Relaxed structures from a DFT study of the aqueous cleavage of the Si-Cl bond of SiCl2(OH)-Cl by HF2⁻; 3 further explicit waters

They can include metastable forms and fragments. Learned potentials proposed many of the starting structures.

The reactants' complex (3 Cl, 2 F, 8 H, 4 O and 1 Si atoms, charge -1, singlet), relaxed in B3LYP-D4 in a continuum of water:
18
pbc="F F F"
O -0.67 -1.517 -0.409
Si -2.076 -1.269 -1.039
Cl -3.185 -3.008 -1.306
Cl -3.284 -0.021 0.107
Cl -1.99 -0.38 -2.918
F 1.019 1.915 -1.26
F 2.556 -0.688 1.362
O 1.576 -0.402 -1.202
O -0.208 2.18 1.17
O 0.237 -0.417 1.818
H 0.712 -0.868 -0.977
H 1.525 -0.566 1.608
H 1.275 0.89 -1.249
H 2.122 -0.526 -0.395
H 0.228 2.185 0.289
H 0.297 2.813 1.703
H 0.051 0.549 1.668
H -0.185 -0.872 1.03

The products' complex (3 Cl, 2 F, 8 H, 4 O and 1 Si atoms, charge -1, singlet), relaxed in B3LYP-D4 in a continuum of water:
18
pbc="F F F"
O 0.092 -0.711 0.817
Si 1.689 -0.375 1.077
Cl 2.26 -2.542 0.666
Cl 2.924 0.283 -0.505
Cl -2.397 -0.574 -2.489
F 1.307 1.232 1.453
F 2.356 -0.548 2.553
O -1.64 0.947 -0.074
O -0.015 2.911 -0.341
O -0.973 -2.672 -0.607
H -1.094 1.795 -0.267
H -0.308 3.753 0.041
H -0.184 -1.555 0.355
H -0.967 0.301 0.356
H 0.615 2.535 0.306
H -1.421 -2.098 -1.274
H -0.326 -3.188 -1.113
H -1.918 0.506 -0.953

An intermediate (3 Cl, 2 F, 8 H, 4 O and 1 Si atoms, charge -1, singlet), relaxed in B3LYP-D4 in a continuum of water:
18
pbc="F F F"
O 0.584 0.307 -1.473
Si 0.947 -1.287 -1.622
Cl -0.218 -1.403 -3.502
Cl -0.239 -2.736 -0.672
Cl 2.309 -1.177 0.276
F 2.267 -1.82 -2.4
F 1.089 2.149 0.477
O -2.121 0.831 -0.829
O -0.048 -0.97 2.505
O -0.917 1.411 1.543
H -1.246 0.684 -1.248
H 0.959 0.823 -0.724
H -1.485 1.198 0.757
H -2.488 1.609 -1.278
H 0.366 -0.88 3.377
H 0.698 -1.128 1.889
H 0.214 1.855 0.98
H -0.672 0.534 1.945
